Relaxed structures: Ba3FeTa2O9

In Ba3FeTa2O9, a fraction x of the Ta atoms was replaced by Nb. Every composition used one cell of 15 atoms with 2 of these sites, and the atoms and the lattice relaxed.

Ba3FeTa2O9 (P-3m1), spin-polarized, relaxed in PBEsol:
{"group": "P-3m1", "cell": {"a": 5.739, "c": 7.057}, "sites": [["Ba", "1a", 0, 0, 0], ["Ba", "2d", "1/3", "2/3", 0.3391], ["Fe", "1b", 0, 0, 0.5], ["O", "3e", 0, 0.5, 0], ["O", "6i", 0.1705, 0.341, 0.6737], ["Ta", "2d", "1/3", "2/3", 0.8248]]}

Ba3FeTaNbO9 (P3m1), spin-polarized, relaxed in r2SCAN:
{"group": "P3m1", "cell": {"a": 5.798, "c": 7.07}, "sites": [["Ba", "1a", 0, 0, 0.0008], ["Ba", "1b", "1/3", "2/3", 0.3351], ["Ba", "1c", "2/3", "1/3", 0.663], ["Fe", "1a", 0, 0, 0.5001], ["Nb", "1b", "1/3", "2/3", 0.8221], ["O", "3d", 0.172, 0.344, 0.674], ["O", "3d", 0.3444, 0.1722, 0.3266], ["O", "3d", 0.5009, 0.0018, 0.0008], ["Ta", "1c", "2/3", "1/3", 0.175]]}

Ba3FeTaNbO9 (P3m1), spin-polarized, relaxed in HSE06:
{"group": "P3m1", "cell": {"a": 5.805, "c": 7.075}, "sites": [["Ba", "1a", 0, 0, 0.0011], ["Ba", "1b", "1/3", "2/3", 0.3339], ["Ba", "1c", "2/3", "1/3", 0.6627], ["Fe", "1a", 0, 0, 0.4977], ["Nb", "1b", "1/3", "2/3", 0.8218], ["O", "3d", 0.1741, 0.3482, 0.677], ["O", "3d", 0.3474, 0.1737, 0.325], ["O", "3d", 0.5006, 0.0012, 0.0009], ["Ta", "1c", "2/3", "1/3", 0.1743]]}

Ba3FeNb2O9 (P-3m1), spin-polarized, relaxed in HSE06:
{"group": "P-3m1", "cell": {"a": 5.802, "c": 7.066}, "sites": [["Ba", "1a", 0, 0, 0], ["Ba", "2d", "1/3", "2/3", 0.3337], ["Fe", "1b", 0, 0, 0.5], ["Nb", "2d", "1/3", "2/3", 0.8228], ["O", "3e", 0, 0.5, 0], ["O", "6i", 0.1739, 0.3478, 0.6757]]}
